Relaxed structures: P4/nmm BaHBr(001) on Fd-3m Ge(100)

4 cells of BaHBr(001) on 5 of Ge(100), with [010] along [01-3]; the film is strained by −1.0% and −1.0% in the plane and +1.3% along its normal. The learned potential PET-MAD placed the film on the substrate, for up to three pairs of terminations. DFT then relaxed up to 6 Å on each side of the interface, with the rest of the substrate held and the rest of the film rigid, and the same atoms of each slab alone.

The interface (24 Ba, 24 Br, 80 Ge and 34 H atoms), relaxed in r2SCAN+rVV10:
162
Lattice="4.0008 8.0016 0 -8.0016 4.0008 0 0 0 57.6" pbc="T T F"
H -2.807 2.016 6.517
H -1.188 2.007 6.523
H -6.807 6.016 6.517
H -5.189 6.008 6.523
H -2.807 6.016 6.517
H -1.188 6.008 6.523
H 1.194 6.016 6.517
H 2.812 6.008 6.523
H -2.807 10.017 6.517
H -1.188 10.009 6.523
Ge -3.996 2.009 7.462
Ge 0.005 2.009 7.462
Ge -3.996 6.01 7.462
Ge 0.005 6.01 7.462
Ge -3.996 10.011 7.462
Ge 0.003 0.008 8.839
Ge -3.997 4.009 8.839
Ge 0.003 4.009 8.839
Ge -3.997 8.01 8.839
Ge 0.003 8.01 8.839
Ge -5.998 4.005 10.248
Ge -1.997 4.005 10.248
Ge 2.004 4.005 10.248
Ge -1.997 8.006 10.248
Ge 2.004 8.006 10.248
Ge -1.999 2.005 11.669
Ge -6 6.005 11.669
Ge -1.999 6.005 11.669
Ge 2.001 6.005 11.669
Ge -2 10.006 11.669
Ge -4.001 2 13.086
Ge 0 2 13.086
Ge -4.001 6.001 13.086
Ge 0 6.001 13.086
Ge -4.001 10.002 13.086
Ge 0 0 14.501
Ge -4.001 4.001 14.501
Ge 0 4.001 14.501
Ge -4.001 8.002 14.501
Ge 0 8.002 14.501
Ge -6.001 4.001 15.915
Ge -2 4.001 15.915
Ge 2 4.001 15.915
Ge -2 8.002 15.915
Ge 2 8.002 15.915
Ge -2 2 17.329
Ge -6.001 6.001 17.329
Ge -2 6.001 17.329
Ge 2 6.001 17.329
Ge -2 10.002 17.329
Ge -4.001 2 18.744
Ge 0 2 18.744
Ge -4.001 6.001 18.744
Ge 0 6.001 18.744
Ge -4.001 10.002 18.744
Ge 0 0 20.159
Ge -4.001 4.001 20.159
Ge 0 4.001 20.159
Ge -4.001 8.002 20.159
Ge 0 8.002 20.159
Ge -6.001 4.001 21.573
Ge -2 4.001 21.573
Ge 2 4.001 21.573
Ge -2 8.002 21.573
Ge 2 8.002 21.573
Ge -2 2 22.988
Ge -6.001 6.001 22.988
Ge -2 6.001 22.988
Ge 2 6.001 22.988
Ge -2 10.002 22.988
Ge 0.009 1.925 24.389
Ge -4 2.064 24.392
Ge -0.011 5.926 24.375
Ge -4.009 6.051 24.403
Ge -3.99 10.01 24.449
Ge 0 7.988 25.664
Ge -0.062 3.899 25.783
Ge -3.957 4.084 25.847
Ge -3.987 8.019 25.894
Ge -3.987 11.989 25.921
Ge 1.921 3.933 27.23
Ge -1.901 7.859 27.237
Ge 1.91 8.135 27.199
Ge -1.98 3.991 27.307
Ge -5.97 4.127 27.379
Ge -1.017 9.967 28.129
Ge 1.111 6.043 28.194
Ge -2.575 2.011 28.74
Ge -1.4 5.947 28.766
Ge -5.357 6.147 28.754
Br 0.521 2.378 30.711
Br 2.317 6.359 30.729
Br -1.676 8.62 31.09
Br -3.691 4.384 31.331
Ba -2.641 1.436 32.129
Ba -0.668 5.454 32.088
Ba -4.629 7.426 32.121
Ba -6.659 3.463 32.209
H 1.356 4.433 33.532
H 0.371 7.41 33.548
H -0.664 0.43 33.564
H -4.668 2.418 33.65
H -1.556 3.405 33.554
H -5.699 5.482 33.618
H -2.623 6.476 33.587
H -3.716 9.466 33.58
Ba -3.638 4.438 34.97
Ba -1.652 8.443 35.022
Ba 0.354 2.448 35.074
Ba 2.332 6.432 35.065
Br -2.652 1.438 36.15
Br -6.653 3.438 36.15
Br -0.652 5.439 36.15
Br -4.653 7.439 36.15
Br 0.348 2.437 38.439
Br -3.653 4.438 38.439
Br 2.349 6.438 38.439
Br -1.652 8.439 38.439
Ba -2.654 1.436 39.56
Ba -6.654 3.437 39.56
Ba -0.653 5.437 39.56
Ba -4.654 7.438 39.56
H -0.653 0.437 41.013
H -4.654 2.437 41.013
H -1.653 3.439 41.012
H 1.347 4.438 41.013
H -5.654 5.439 41.012
H -2.654 6.438 41.013
H 0.347 7.439 41.012
H -3.654 9.44 41.012
Ba 0.347 2.438 42.465
Ba -3.654 4.438 42.465
Ba 2.348 6.438 42.465
Ba -1.653 8.439 42.465
Br -2.652 1.438 43.586
Br -6.653 3.438 43.586
Br -0.652 5.439 43.586
Br -4.653 7.439 43.586
Br 0.348 2.437 45.875
Br -3.653 4.438 45.875
Br 2.349 6.438 45.875
Br -1.652 8.439 45.875
Ba -2.658 1.44 46.983
Ba -6.658 3.44 46.983
Ba -0.657 5.44 46.983
Ba -4.658 7.441 46.983
H -0.653 0.437 48.428
H -4.654 2.437 48.428
H -1.659 3.438 48.427
H 1.347 4.438 48.428
H -5.66 5.438 48.427
H -2.654 6.438 48.428
H 0.342 7.439 48.427
H -3.659 9.439 48.427
Ba 0.347 2.44 49.862
Ba -3.654 4.44 49.862
Ba 2.347 6.441 49.862
Ba -1.654 8.441 49.862
Br -2.653 1.442 51.066
Br -6.654 3.442 51.066
Br -0.653 5.442 51.066
Br -4.654 7.443 51.066

The strained slab of P4/nmm BaHBr(001) alone (24 Ba, 24 Br and 24 H atoms), relaxed in r2SCAN+rVV10:
72
Lattice="4.0008 8.0016 0 -8.0016 4.0008 0 0 0 33.6" pbc="T T F"
Br 0.345 2.413 6.776
Br -3.655 4.413 6.777
Br 2.347 6.413 6.776
Br -1.653 8.412 6.775
Ba -2.654 1.413 7.939
Ba -6.656 3.413 7.938
Ba -0.653 5.414 7.94
Ba -4.655 7.415 7.939
H -0.654 0.412 9.383
H -4.655 2.412 9.383
H -1.656 3.412 9.384
H 1.347 4.413 9.383
H -5.657 5.412 9.383
H -2.655 6.413 9.384
H 0.346 7.413 9.383
H -3.655 9.413 9.383
Ba 0.345 2.412 10.821
Ba -3.655 4.413 10.819
Ba 2.346 6.414 10.822
Ba -1.655 8.414 10.821
Br -2.655 1.411 11.935
Br -6.656 3.412 11.935
Br -0.654 5.412 11.935
Br -4.655 7.412 11.935
Br 0.346 2.411 14.224
Br -3.655 4.411 14.224
Br 2.346 6.411 14.224
Br -1.654 8.412 14.224
Ba -2.656 1.41 15.345
Ba -6.657 3.41 15.345
Ba -0.655 5.41 15.345
Ba -4.656 7.411 15.345
H -0.656 0.41 16.798
H -4.657 2.41 16.798
H -1.655 3.412 16.797
H 1.345 4.411 16.798
H -5.656 5.412 16.797
H -2.656 6.411 16.798
H 0.345 7.413 16.797
H -3.656 9.413 16.797
Ba 0.345 2.411 18.249
Ba -3.656 4.411 18.249
Ba 2.345 6.411 18.249
Ba -1.656 8.412 18.249
Br -2.655 1.411 19.371
Br -6.656 3.412 19.371
Br -0.654 5.412 19.371
Br -4.655 7.412 19.371
Br 0.346 2.411 21.66
Br -3.655 4.411 21.66
Br 2.346 6.411 21.66
Br -1.654 8.412 21.66
Ba -2.66 1.413 22.767
Ba -6.66 3.413 22.767
Ba -0.659 5.413 22.767
Ba -4.66 7.414 22.767
H -0.656 0.41 24.212
H -4.656 2.41 24.212
H -1.661 3.411 24.211
H 1.345 4.411 24.212
H -5.662 5.412 24.211
H -2.656 6.411 24.212
H 0.34 7.412 24.211
H -3.661 9.412 24.211
Ba 0.345 2.413 25.647
Ba -3.656 4.413 25.647
Ba 2.345 6.414 25.647
Ba -1.656 8.414 25.647
Br -2.655 1.415 26.851
Br -6.656 3.415 26.851
Br -0.655 5.416 26.851
Br -4.656 7.416 26.851
